Relaxed structures from a DFT study of the reaction O-H* + AlMe3 → O-AlMe2* + CH4 (first ligand exchange) on amorphous SiO2 with 4.1 OH per nm²

They can include metastable forms, forms that only their symmetry keeps from distorting, and reference structures, such as a clean host or a free molecule. Many lattices were held, and may come from another functional. Learned potentials proposed many of the starting structures, and made any amorphous part.

A slab (1 Al, 3 C, 21 H, 60 O and 29 Si atoms), relaxed in r2SCAN+rVV10 with the first 34 atoms held:
114
Lattice="12.0481 0 0 -0.1842 12.0409 0 0 0 27.5" pbc="T T F"
H 6.495 8.504 6
H 1.397 2.37 6.221
H 5.891 4.253 6.189
H 11.44 11.547 6.235
O 0.269 11.591 6.618
O 0.771 2.226 6.933
O 8.161 3.645 7.092
H 10.633 4.226 7.212
Si 6.606 3.958 7.436
Si 6.571 8.685 7.449
Si 0.771 0.764 7.654
O 7.192 10.182 7.743
H 2.94 4.14 7.884
Si 9.444 3.98 8.027
O 5.941 2.668 8.148
O 7.549 7.546 8.092
O 5.076 8.57 8.086
O 2.237 0.405 8.21
O 6.488 5.182 8.481
O 9.145 0.083 8.704
O 11.695 0.874 8.784
O 9.067 5.368 8.81
O 3.884 10.753 8.875
O 9.703 2.679 8.951
Si 7.654 6.183 8.968
Si 7.948 10.878 9
Si 3.326 0.06 9.347
Si 10.2 1.178 9.301
Si 4.285 9.267 9.312
O 8.806 9.659 9.647
O 2.968 8.441 9.835
O 6.863 11.426 10.101
O 5.329 9.28 10.562
O 2.308 11.819 10.685
Si 3.011 4.298 9.331
O 3.004 5.895 9.466
O 4.473 1.165 9.661
Si 5.363 2.519 9.669
O 4.383 3.752 9.987
O 1.804 3.594 10.156
O 7.319 6.41 10.544
Si 2.843 7.022 10.58
O 6.528 2.636 10.809
O 10.36 1.095 10.9
Si 9.204 9.474 11.213
O 1.405 6.793 11.294
O 10.699 9.975 11.48
O 11.731 3.281 11.557
O 4.13 7.035 11.584
Si 1.3 3.319 11.675
O 8.996 7.959 11.712
Si 7.123 11.497 11.704
O 9.054 3.194 11.759
Si 10.458 2.363 11.913
Si 4.95 8.41 11.912
O 7.99 0.87 11.997
Si 7.625 2.438 11.99
Si 7.643 7.099 11.96
Si 2.01 0.291 12.137
O 8.191 10.365 12.104
O 1.952 1.922 12.218
O 0.333 11.788 12.349
O 6.401 8.014 12.494
O 1.69 4.578 12.65
O 5.891 11.36 12.747
Si 1.177 6.125 12.766
Si 11.463 10.548 12.784
O 3.972 9.277 12.853
O 7.905 6.098 13.212
O 0.288 9.299 13.31
O 2.76 11.638 13.267
O 10.709 1.815 13.404
O 11.71 6.164 13.363
O 7.173 2.741 13.516
O 1.978 7.168 13.733
O 10.413 11.171 13.869
Si 3.365 10.295 13.958
Si 1.189 8.454 14.37
Si 5.95 11.318 14.398
Si 10.342 0.639 14.45
H 4.346 6.341 14.502
O 8.761 0.815 14.747
Si 8.241 6.578 14.725
O 9.7 7.272 14.713
H 8.035 10.584 14.724
Si 7.47 1.823 14.85
Si 11.187 6.63 14.854
O 2.291 9.509 14.888
O 7.13 10.284 14.889
O 4.568 10.718 14.93
O 6.26 0.76 14.998
H 5.358 4.978 14.972
H 7.125 8.602 15.154
C 4.74 5.796 15.368
O 7.145 7.631 15.375
O 0.142 7.791 15.418
O 11.265 0.74 15.769
H 3.875 5.318 15.845
O 8.216 5.336 15.771
O 11.159 5.356 15.847
H 7.78 3.708 15.927
O 7.599 2.77 16.129
H 11.32 1.574 16.242
H 10.287 5.103 16.175
H 7.658 5.551 16.587
Al 5.71 6.965 16.614
H 4.074 8.985 16.845
C 4.963 8.613 17.361
H 5.679 9.443 17.389
H 7.045 4.941 18.074
C 6.717 5.99 18.068
H 4.669 8.432 18.402
H 7.488 6.583 18.572
H 5.868 5.972 18.769

A slab (1 Al, 3 C, 21 H, 60 O and 29 Si atoms), relaxed in r2SCAN+rVV10 with the first 34 atoms held:
114
Lattice="12.0481 0 0 -0.1842 12.0409 0 0 0 27.5" pbc="T T F"
H 6.495 8.504 6
H 1.397 2.37 6.221
H 5.891 4.253 6.189
H 11.44 11.547 6.235
O 0.269 11.591 6.618
O 0.771 2.226 6.933
O 8.161 3.645 7.092
H 10.633 4.226 7.212
Si 6.606 3.958 7.436
Si 6.571 8.685 7.449
Si 0.771 0.764 7.654
O 7.192 10.182 7.743
H 2.94 4.14 7.884
Si 9.444 3.98 8.027
O 5.941 2.668 8.148
O 7.549 7.546 8.092
O 5.076 8.57 8.086
O 2.237 0.405 8.21
O 6.488 5.182 8.481
O 9.145 0.083 8.704
O 11.695 0.874 8.784
O 9.067 5.368 8.81
O 3.884 10.753 8.875
O 9.703 2.679 8.951
Si 7.654 6.183 8.968
Si 7.948 10.878 9
Si 3.326 0.06 9.347
Si 10.2 1.178 9.301
Si 4.285 9.267 9.312
O 8.806 9.659 9.647
O 2.968 8.441 9.835
O 6.863 11.426 10.101
O 5.329 9.28 10.562
O 2.308 11.819 10.685
Si 3.011 4.294 9.333
O 2.996 5.89 9.473
O 4.472 1.164 9.661
Si 5.366 2.517 9.67
O 4.386 3.752 9.987
O 1.808 3.585 10.159
O 7.299 6.426 10.529
Si 2.842 7.023 10.583
O 6.532 2.625 10.807
O 10.363 1.097 10.9
Si 9.203 9.468 11.213
O 1.41 6.803 11.311
O 10.694 9.976 11.493
O 11.733 3.282 11.561
O 4.134 7.033 11.583
Si 1.301 3.315 11.678
O 8.998 7.951 11.701
Si 7.124 11.492 11.706
O 9.05 3.184 11.777
Si 10.458 2.361 11.918
Si 4.963 8.405 11.908
O 7.997 0.86 12.001
Si 7.62 2.427 12
Si 7.651 7.084 11.953
Si 2.011 0.288 12.14
O 8.184 10.352 12.105
O 1.956 1.919 12.227
O 0.336 11.785 12.359
O 6.404 7.995 12.505
O 1.7 4.576 12.651
Si 1.178 6.122 12.776
Si 11.455 10.553 12.797
O 5.897 11.349 12.757
O 3.988 9.259 12.867
O 7.915 6.028 13.14
O 0.291 9.306 13.322
O 2.768 11.626 13.267
O 10.729 1.81 13.403
O 11.718 6.163 13.371
O 7.131 2.718 13.512
O 1.987 7.157 13.755
H 4.556 5.772 13.947
O 10.403 11.181 13.88
Si 3.372 10.287 13.959
Si 1.183 8.449 14.376
Si 5.97 11.295 14.408
Si 10.335 0.654 14.462
H 8.031 10.459 14.643
H 5.56 4.557 14.736
Si 8.326 6.341 14.689
O 9.679 7.254 14.662
O 8.767 0.875 14.775
Si 7.446 1.85 14.881
C 4.84 5.36 14.923
Si 11.169 6.626 14.862
O 2.303 9.493 14.895
O 7.124 10.222 14.887
O 4.578 10.697 14.942
O 6.277 0.729 15.023
H 7.164 8.393 15.131
H 3.938 4.908 15.35
O 7.123 7.418 15.311
O 0.133 7.791 15.422
O 8.378 5.135 15.668
O 11.267 0.75 15.778
H 7.826 3.764 15.949
O 11.114 5.38 15.881
H 10.187 5.076 16.014
O 7.486 2.822 16.135
Al 5.571 6.74 16.056
H 11.295 1.584 16.253
H 4.483 8.956 16.701
C 4.804 8.06 17.239
H 6.998 5.636 17.328
H 5.283 5.059 17.71
H 3.926 7.662 17.758
H 5.518 8.387 18.003
C 6.285 5.277 18.091
H 6.715 4.319 18.383
H 6.231 5.967 18.929

A slab (1 Al, 3 C, 21 H, 60 O and 29 Si atoms), relaxed in r2SCAN+rVV10 with the first 34 atoms held:
114
Lattice="12.0481 0 0 -0.1842 12.0409 0 0 0 27.5" pbc="T T F"
H 6.495 8.504 6
H 1.397 2.37 6.221
H 5.891 4.253 6.189
H 11.44 11.547 6.235
O 0.269 11.591 6.618
O 0.771 2.226 6.933
O 8.161 3.645 7.092
H 10.633 4.226 7.212
Si 6.606 3.958 7.436
Si 6.571 8.685 7.449
Si 0.771 0.764 7.654
O 7.192 10.182 7.743
H 2.94 4.14 7.884
Si 9.444 3.98 8.027
O 5.941 2.668 8.148
O 7.549 7.546 8.092
O 5.076 8.57 8.086
O 2.237 0.405 8.21
O 6.488 5.182 8.481
O 9.145 0.083 8.704
O 11.695 0.874 8.784
O 9.067 5.368 8.81
O 3.884 10.753 8.875
O 9.703 2.679 8.951
Si 7.654 6.183 8.968
Si 7.948 10.878 9
Si 3.326 0.06 9.347
Si 10.2 1.178 9.301
Si 4.285 9.267 9.312
O 8.806 9.659 9.647
O 2.968 8.441 9.835
O 6.863 11.426 10.101
O 5.329 9.28 10.562
O 2.308 11.819 10.685
Si 3.013 4.294 9.327
O 3.01 5.891 9.462
O 4.473 1.164 9.662
Si 5.363 2.518 9.667
O 4.383 3.75 9.989
O 1.805 3.58 10.142
O 7.336 6.424 10.541
Si 2.845 7.02 10.573
O 6.533 2.639 10.798
O 10.362 1.097 10.901
Si 9.193 9.491 11.219
O 1.398 6.787 11.271
O 10.678 10.02 11.487
O 11.744 3.275 11.56
O 4.126 7.033 11.585
O 9.057 3.201 11.743
Si 1.313 3.307 11.665
O 9.012 7.977 11.733
Si 7.109 11.508 11.709
Si 10.458 2.369 11.908
Si 4.96 8.402 11.913
O 7.986 0.878 11.999
Si 7.627 2.449 11.981
Si 7.668 7.096 11.965
Si 2.012 0.287 12.138
O 8.164 10.366 12.106
O 1.97 1.918 12.218
O 0.33 11.805 12.357
O 6.407 7.991 12.494
O 1.724 4.571 12.625
Si 1.171 6.103 12.732
O 5.868 11.391 12.748
Si 11.444 10.579 12.794
O 3.992 9.266 12.869
O 7.965 6.071 13.177
O 11.698 6.092 13.32
O 0.253 9.315 13.317
O 2.753 11.617 13.267
O 10.69 1.836 13.407
O 7.165 2.776 13.496
O 1.937 7.16 13.713
O 10.409 11.207 13.89
Si 3.359 10.278 13.964
Si 1.148 8.445 14.356
Si 5.921 11.38 14.401
Si 10.314 0.674 14.463
O 8.729 0.842 14.755
Si 8.183 6.402 14.754
Si 7.457 1.887 14.851
H 4.362 6.168 14.95
Si 11.327 6.413 14.89
O 2.271 9.484 14.878
O 7.127 10.391 14.912
O 4.555 10.731 14.942
H 8.001 10.805 14.887
O 6.224 0.832 14.984
O 9.749 6.666 15.002
H 7.292 8.695 15.024
O 7.329 7.742 15.279
O 0.085 7.762 15.385
O 11.213 0.798 15.798
O 11.782 5.134 15.777
O 7.436 5.424 15.775
H 4.111 7.671 15.832
C 4.477 6.641 15.932
H 7.542 3.819 16.001
O 7.656 2.838 16.107
H 11.178 1.625 16.286
H 0.129 5.306 16.634
H 3.79 6.135 16.618
Al 6.32 6.651 16.566
H 4.984 3.858 17.126
C 5.272 3.691 18.165
H 6.285 4.058 18.329
H 5.251 2.621 18.368
C 6.833 7.206 18.359
H 7.905 7.085 18.548
H 6.599 8.266 18.517
H 4.58 4.211 18.827
H 6.302 6.653 19.14

A slab (1 Al, 3 C, 21 H, 60 O and 29 Si atoms), relaxed in r2SCAN+rVV10 with the first 34 atoms held:
114
Lattice="12.0481 0 0 -0.1842 12.0409 0 0 0 27.5" pbc="T T F"
H 6.495 8.504 6
H 1.397 2.37 6.221
H 5.891 4.253 6.189
H 11.44 11.547 6.235
O 0.269 11.591 6.618
O 0.771 2.226 6.933
O 8.161 3.645 7.092
H 10.633 4.226 7.212
Si 6.606 3.958 7.436
Si 6.571 8.685 7.449
Si 0.771 0.764 7.654
O 7.192 10.182 7.743
H 2.94 4.14 7.884
Si 9.444 3.98 8.027
O 5.941 2.668 8.148
O 7.549 7.546 8.092
O 5.076 8.57 8.086
O 2.237 0.405 8.21
O 6.488 5.182 8.481
O 9.145 0.083 8.704
O 11.695 0.874 8.784
O 9.067 5.368 8.81
O 3.884 10.753 8.875
O 9.703 2.679 8.951
Si 7.654 6.183 8.968
Si 7.948 10.878 9
Si 3.326 0.06 9.347
Si 10.2 1.178 9.301
Si 4.285 9.267 9.312
O 8.806 9.659 9.647
O 2.968 8.441 9.835
O 6.863 11.426 10.101
O 5.329 9.28 10.562
O 2.308 11.819 10.685
Si 3.012 4.296 9.331
O 3 5.892 9.465
O 4.472 1.165 9.662
Si 5.364 2.518 9.667
O 4.385 3.752 9.989
O 1.809 3.588 10.158
O 7.316 6.419 10.534
Si 2.848 7.022 10.579
O 6.536 2.632 10.801
O 10.347 1.086 10.903
Si 9.204 9.471 11.213
O 1.407 6.793 11.295
O 10.697 9.981 11.486
O 11.736 3.267 11.556
O 4.136 7.029 11.579
Si 1.304 3.308 11.676
O 9.001 7.957 11.712
Si 7.11 11.485 11.705
O 9.057 3.175 11.772
Si 10.464 2.348 11.923
Si 4.96 8.404 11.913
O 7.951 0.865 12.049
Si 7.619 2.442 11.992
Si 7.652 7.085 11.961
Si 2.018 0.281 12.145
O 8.193 10.367 12.102
O 1.959 1.915 12.224
O 0.343 11.778 12.373
O 6.409 8.004 12.49
O 1.695 4.572 12.651
O 5.869 11.306 12.727
Si 1.181 6.121 12.762
Si 11.438 10.562 12.801
O 3.967 9.258 12.853
O 7.927 6.04 13.158
O 0.242 9.302 13.35
O 2.78 11.629 13.269
O 10.734 1.808 13.411
O 11.718 6.139 13.373
O 7.146 2.787 13.51
O 1.972 7.168 13.736
O 10.366 11.205 13.855
Si 3.377 10.282 13.963
Si 1.182 8.459 14.374
Si 5.962 11.269 14.38
Si 10.333 0.664 14.486
H 8.04 10.425 14.53
Si 8.234 6.461 14.71
O 9.695 7.186 14.727
O 8.773 0.965 14.817
Si 7.404 1.834 14.815
O 6.234 0.742 14.917
Si 11.195 6.627 14.854
O 2.287 9.507 14.887
O 7.148 10.268 14.867
O 4.583 10.679 14.943
H 7.04 8.337 15.172
O 7.106 7.387 15.361
O 0.152 7.776 15.433
O 8.357 5.088 15.594
O 11.258 0.715 15.797
H 7.588 3.779 15.905
O 11.083 5.368 15.881
H 9.239 4.969 15.997
O 7.338 2.823 16.114
H 11.828 5.039 16.389
H 11.032 1.332 16.505
H 10.179 3.006 16.772
H 7.952 11.87 17.318
H 6.485 0.195 17.817
C 9.852 2.852 17.812
C 7.538 0.433 18.01
Al 7.911 2.365 17.958
H 10.488 2.073 18.257
H 10.104 3.778 18.344
H 6.945 4.65 18.666
H 7.756 0.044 19.013
H 5.753 3.386 18.964
C 6.824 3.614 19.007
H 7.102 3.607 20.068

A slab (1 Al, 3 C, 21 H, 60 O and 29 Si atoms), relaxed in r2SCAN+rVV10 with the first 34 atoms held:
114
Lattice="12.0481 0 0 -0.1842 12.0409 0 0 0 27.5" pbc="T T F"
H 6.495 8.504 6
H 1.397 2.37 6.221
H 5.891 4.253 6.189
H 11.44 11.547 6.235
O 0.269 11.591 6.618
O 0.771 2.226 6.933
O 8.161 3.645 7.092
H 10.633 4.226 7.212
Si 6.606 3.958 7.436
Si 6.571 8.685 7.449
Si 0.771 0.764 7.654
O 7.192 10.182 7.743
H 2.94 4.14 7.884
Si 9.444 3.98 8.027
O 5.941 2.668 8.148
O 7.549 7.546 8.092
O 5.076 8.57 8.086
O 2.237 0.405 8.21
O 6.488 5.182 8.481
O 9.145 0.083 8.704
O 11.695 0.874 8.784
O 9.067 5.368 8.81
O 3.884 10.753 8.875
O 9.703 2.679 8.951
Si 7.654 6.183 8.968
Si 7.948 10.878 9
Si 3.326 0.06 9.347
Si 10.2 1.178 9.301
Si 4.285 9.267 9.312
O 8.806 9.659 9.647
O 2.968 8.441 9.835
O 6.863 11.426 10.101
O 5.329 9.28 10.562
O 2.308 11.819 10.685
Si 3.012 4.296 9.331
O 3.001 5.892 9.464
O 4.472 1.165 9.662
Si 5.363 2.518 9.667
O 4.385 3.752 9.989
O 1.808 3.587 10.158
O 7.316 6.419 10.534
Si 2.848 7.022 10.577
O 6.535 2.632 10.801
O 10.345 1.085 10.903
Si 9.203 9.472 11.213
O 1.407 6.792 11.292
O 10.694 9.983 11.489
O 11.735 3.265 11.555
O 4.136 7.028 11.578
Si 1.303 3.307 11.675
O 9 7.958 11.714
Si 7.108 11.485 11.705
O 9.056 3.175 11.774
Si 10.462 2.347 11.923
Si 4.959 8.403 11.913
Si 7.617 2.442 11.994
Si 7.651 7.085 11.961
Si 2.017 0.28 12.145
O 7.947 0.865 12.052
O 8.191 10.367 12.102
O 1.958 1.914 12.224
O 0.342 11.777 12.374
O 6.408 8.003 12.491
O 1.694 4.571 12.649
O 5.866 11.303 12.724
Si 1.18 6.12 12.759
Si 11.435 10.563 12.804
O 3.965 9.256 12.852
O 7.927 6.039 13.158
O 2.778 11.627 13.269
O 10.732 1.809 13.413
O 11.716 6.139 13.367
O 0.237 9.302 13.355
O 7.142 2.79 13.51
O 1.97 7.167 13.733
O 10.365 11.209 13.86
Si 3.375 10.279 13.962
Si 1.179 8.457 14.374
Si 5.959 11.267 14.378
Si 10.327 0.669 14.489
H 8.037 10.424 14.527
Si 8.235 6.455 14.711
O 9.697 7.178 14.73
O 8.768 0.971 14.819
Si 7.396 1.836 14.816
O 6.229 0.742 14.912
Si 11.197 6.62 14.851
O 2.285 9.505 14.886
O 7.146 10.267 14.864
O 4.581 10.676 14.943
H 7.039 8.33 15.172
O 7.107 7.38 15.364
O 0.152 7.769 15.434
O 8.358 5.08 15.594
O 11.246 0.724 15.805
H 7.58 3.776 15.913
O 11.092 5.352 15.87
H 9.241 4.959 15.992
O 7.321 2.822 16.117
H 11.834 5.048 16.399
H 11.017 1.343 16.51
H 10.14 2.998 16.825
H 7.886 11.855 17.288
H 6.423 0.183 17.802
C 9.798 2.84 17.86
C 7.478 0.412 17.991
Al 7.858 2.344 17.97
H 10.434 2.063 18.31
H 10.038 3.766 18.396
H 6.84 4.603 18.717
H 7.701 0.008 18.988
H 5.683 3.304 18.999
C 6.748 3.557 19.038
H 7.034 3.538 20.096

A slab (1 Al, 3 C, 21 H, 60 O and 29 Si atoms), relaxed in r2SCAN+rVV10 with the first 34 atoms held:
114
Lattice="12.0481 0 0 -0.1842 12.0409 0 0 0 27.5" pbc="T T F"
H 6.495 8.504 6
H 1.397 2.37 6.221
H 5.891 4.253 6.189
H 11.44 11.547 6.235
O 0.269 11.591 6.618
O 0.771 2.226 6.933
O 8.161 3.645 7.092
H 10.633 4.226 7.212
Si 6.606 3.958 7.436
Si 6.571 8.685 7.449
Si 0.771 0.764 7.654
O 7.192 10.182 7.743
H 2.94 4.14 7.884
Si 9.444 3.98 8.027
O 5.941 2.668 8.148
O 7.549 7.546 8.092
O 5.076 8.57 8.086
O 2.237 0.405 8.21
O 6.488 5.182 8.481
O 9.145 0.083 8.704
O 11.695 0.874 8.784
O 9.067 5.368 8.81
O 3.884 10.753 8.875
O 9.703 2.679 8.951
Si 7.654 6.183 8.968
Si 7.948 10.878 9
Si 3.326 0.06 9.347
Si 10.2 1.178 9.301
Si 4.285 9.267 9.312
O 8.806 9.659 9.647
O 2.968 8.441 9.835
O 6.863 11.426 10.101
O 5.329 9.28 10.562
O 2.308 11.819 10.685
Si 3.012 4.296 9.331
O 3.001 5.892 9.465
O 4.473 1.165 9.662
Si 5.364 2.519 9.667
O 4.385 3.752 9.989
O 1.808 3.587 10.158
O 7.315 6.419 10.534
Si 2.848 7.022 10.579
O 6.535 2.633 10.801
O 10.347 1.086 10.903
Si 9.204 9.471 11.213
O 1.409 6.793 11.295
O 10.697 9.981 11.486
O 11.735 3.266 11.557
O 4.136 7.029 11.579
Si 1.304 3.308 11.676
O 9.001 7.958 11.712
Si 7.11 11.485 11.706
O 9.057 3.175 11.776
Si 10.464 2.347 11.924
Si 4.96 8.404 11.913
O 7.952 0.865 12.047
Si 7.619 2.441 11.993
Si 7.652 7.086 11.96
Si 2.018 0.281 12.145
O 8.193 10.367 12.102
O 1.959 1.914 12.224
O 0.344 11.776 12.373
O 6.409 8.004 12.491
O 1.695 4.572 12.65
O 5.871 11.309 12.731
Si 1.182 6.12 12.761
Si 11.44 10.56 12.8
O 3.968 9.258 12.853
O 7.928 6.04 13.158
O 0.243 9.299 13.348
O 2.78 11.629 13.269
O 10.736 1.805 13.412
O 11.717 6.142 13.368
O 7.142 2.783 13.51
O 1.973 7.166 13.737
O 10.37 11.202 13.857
Si 3.377 10.282 13.962
Si 1.183 8.458 14.374
Si 5.962 11.269 14.384
Si 10.331 0.662 14.486
H 8.04 10.428 14.546
Si 8.241 6.458 14.709
O 9.701 7.185 14.724
O 8.77 0.957 14.81
Si 7.404 1.831 14.816
O 6.233 0.741 14.927
Si 11.2 6.626 14.852
O 2.288 9.507 14.886
O 7.145 10.266 14.872
O 4.582 10.679 14.945
H 7.042 8.328 15.178
O 7.113 7.379 15.369
O 0.155 7.776 15.435
O 8.372 5.082 15.588
O 11.246 0.714 15.804
H 7.602 3.777 15.9
O 11.111 5.358 15.872
H 9.252 4.967 15.994
O 7.35 2.823 16.113
H 11.026 1.344 16.503
H 11.815 5.147 16.489
H 10.188 3.024 16.823
H 7.97 11.89 17.344
H 6.498 0.194 17.847
C 9.839 2.876 17.857
C 7.548 0.448 18.034
Al 7.899 2.383 17.968
H 10.471 2.102 18.316
H 10.078 3.806 18.387
H 6.879 4.662 18.635
H 5.705 3.377 18.91
H 7.776 0.07 19.039
C 6.77 3.626 18.981
H 7.019 3.634 20.049

A slab (1 Al, 3 C, 21 H, 60 O and 29 Si atoms), relaxed in r2SCAN+rVV10 with the first 34 atoms held:
114
Lattice="12.0481 0 0 -0.1842 12.0409 0 0 0 27.5" pbc="T T F"
H 6.495 8.504 6
H 1.397 2.37 6.221
H 5.891 4.253 6.189
H 11.44 11.547 6.236
O 0.269 11.59 6.618
O 0.771 2.226 6.933
O 8.161 3.645 7.092
H 10.634 4.226 7.212
Si 6.606 3.958 7.436
Si 6.571 8.685 7.449
Si 0.771 0.764 7.654
O 7.192 10.182 7.744
H 2.94 4.14 7.884
Si 9.444 3.98 8.027
O 5.941 2.668 8.148
O 7.549 7.546 8.092
O 5.076 8.57 8.086
O 2.237 0.405 8.21
O 6.488 5.182 8.481
O 9.145 0.083 8.704
O 11.695 0.874 8.784
O 9.067 5.368 8.81
O 3.884 10.753 8.875
O 9.703 2.679 8.951
Si 7.654 6.183 8.968
Si 7.948 10.878 9
Si 3.326 0.06 9.346
Si 10.2 1.178 9.301
Si 4.285 9.267 9.312
O 8.806 9.659 9.647
O 2.968 8.441 9.835
O 6.863 11.426 10.101
O 5.329 9.28 10.562
O 2.308 11.819 10.685
Si 3.012 4.296 9.331
O 3.003 5.892 9.464
O 4.473 1.165 9.662
Si 5.364 2.518 9.668
O 4.384 3.751 9.99
O 1.807 3.589 10.158
O 7.315 6.42 10.533
Si 2.85 7.022 10.577
O 6.534 2.634 10.804
O 10.347 1.086 10.903
Si 9.203 9.471 11.213
O 1.41 6.792 11.293
O 10.696 9.981 11.484
O 11.734 3.266 11.557
O 4.136 7.029 11.58
Si 1.303 3.309 11.676
O 9 7.957 11.712
Si 7.11 11.485 11.706
O 9.057 3.175 11.781
Si 10.463 2.346 11.926
Si 4.96 8.404 11.913
O 7.952 0.864 12.045
Si 7.618 2.44 11.996
Si 7.651 7.085 11.96
Si 2.018 0.282 12.144
O 8.192 10.366 12.102
O 1.959 1.915 12.223
O 0.342 11.779 12.369
O 6.409 8.004 12.491
O 1.693 4.572 12.651
O 5.871 11.311 12.732
Si 1.181 6.121 12.759
Si 11.441 10.559 12.796
O 3.967 9.258 12.852
O 7.926 6.038 13.156
O 0.25 9.3 13.339
O 2.778 11.629 13.268
O 10.738 1.803 13.413
O 11.715 6.147 13.361
O 7.141 2.78 13.514
O 1.973 7.165 13.737
O 10.373 11.199 13.857
Si 3.375 10.282 13.961
Si 1.183 8.458 14.37
Si 5.961 11.269 14.385
Si 10.332 0.658 14.484
H 8.039 10.43 14.564
Si 8.236 6.456 14.708
O 9.694 7.186 14.722
O 8.769 0.951 14.803
Si 7.405 1.827 14.819
Si 11.195 6.63 14.845
O 6.234 0.739 14.934
O 2.287 9.506 14.886
O 7.14 10.261 14.873
O 4.579 10.679 14.944
H 7.034 8.324 15.174
O 7.106 7.375 15.366
O 0.149 7.78 15.428
O 8.367 5.081 15.588
O 11.242 0.71 15.806
H 7.604 3.773 15.905
O 11.096 5.364 15.863
H 9.252 4.963 15.987
O 7.36 2.816 16.119
H 11.826 5.072 16.413
H 11.018 1.337 16.506
H 10.227 3.043 16.76
H 8.141 11.888 17.333
H 6.652 0.128 17.817
C 9.885 2.939 17.801
C 7.689 0.425 18.014
Al 7.969 2.372 17.959
H 10.554 2.223 18.3
H 10.084 3.907 18.278
H 6.898 4.6 18.726
H 7.919 0.058 19.023
H 5.777 3.267 18.995
C 6.835 3.55 19.04
H 7.119 3.53 20.099

A slab (12 H, 60 O and 29 Si atoms), relaxed in r2SCAN+rVV10 with the first 34 atoms held:
101
Lattice="12.0481 0 0 -0.1842 12.0409 0 0 0 27.5" pbc="T T F"
H 6.495 8.504 6
H 1.397 2.37 6.221
H 5.891 4.253 6.189
H 11.44 11.547 6.236
O 0.269 11.59 6.618
O 0.771 2.226 6.933
O 8.161 3.645 7.092
H 10.634 4.226 7.212
Si 6.606 3.958 7.436
Si 6.571 8.685 7.449
Si 0.771 0.764 7.654
O 7.192 10.182 7.744
H 2.94 4.14 7.884
Si 9.444 3.98 8.027
O 5.941 2.668 8.148
O 7.549 7.546 8.092
O 5.076 8.57 8.086
O 2.237 0.405 8.21
O 6.488 5.182 8.481
O 9.145 0.083 8.704
O 11.695 0.874 8.784
O 9.067 5.368 8.81
O 3.884 10.753 8.875
O 9.703 2.679 8.951
Si 7.654 6.183 8.968
Si 7.948 10.878 9
Si 3.326 0.06 9.346
Si 10.2 1.178 9.301
Si 4.285 9.267 9.312
O 8.806 9.659 9.647
O 2.968 8.441 9.835
O 6.863 11.426 10.101
O 5.329 9.28 10.562
O 2.308 11.819 10.685
Si 3.018 4.295 9.328
O 3.015 5.892 9.452
O 4.472 1.164 9.661
Si 5.367 2.516 9.671
O 4.386 3.748 9.991
O 1.809 3.594 10.155
O 7.323 6.42 10.536
Si 2.856 7.018 10.568
O 6.531 2.624 10.809
O 10.353 1.094 10.903
Si 9.197 9.474 11.215
O 1.41 6.782 11.272
O 11.731 3.28 11.55
O 10.683 10.001 11.5
O 4.138 7.025 11.575
Si 1.3 3.31 11.669
O 9.005 7.961 11.715
Si 7.107 11.491 11.705
O 9.044 3.182 11.775
Si 10.454 2.364 11.913
Si 4.962 8.399 11.91
O 7.967 0.862 12.034
Si 7.611 2.435 12.011
Si 7.658 7.083 11.966
Si 2.014 0.28 12.143
O 8.178 10.361 12.106
O 1.951 1.915 12.219
O 0.338 11.781 12.38
O 6.409 7.998 12.491
O 1.696 4.57 12.65
Si 1.184 6.12 12.74
O 5.862 11.322 12.723
O 3.964 9.252 12.847
Si 11.427 10.574 12.815
O 7.944 6.049 13.168
O 11.718 6.137 13.344
O 2.772 11.624 13.268
O 10.73 1.831 13.405
O 0.223 9.307 13.363
O 7.132 2.763 13.521
O 1.97 7.173 13.711
O 10.367 11.223 13.884
Si 3.373 10.275 13.956
Si 1.175 8.452 14.366
Si 5.954 11.279 14.377
Si 10.301 0.702 14.471
H 8.013 10.405 14.457
Si 8.239 6.456 14.729
O 8.742 0.934 14.807
Si 11.2 6.601 14.833
O 9.708 7.181 14.754
O 6.221 0.733 14.945
Si 7.382 1.854 14.874
O 2.279 9.503 14.882
O 7.143 10.27 14.854
O 4.578 10.669 14.938
H 7.031 8.336 15.131
O 7.113 7.398 15.367
O 0.159 7.747 15.423
O 8.352 5.104 15.626
O 11.249 0.952 15.76
O 11.11 5.311 15.831
H 11.849 4.703 15.923
H 9.261 4.92 15.92
H 7.545 3.701 16.069
O 7.316 2.756 16.186
H 11.054 0.486 16.575
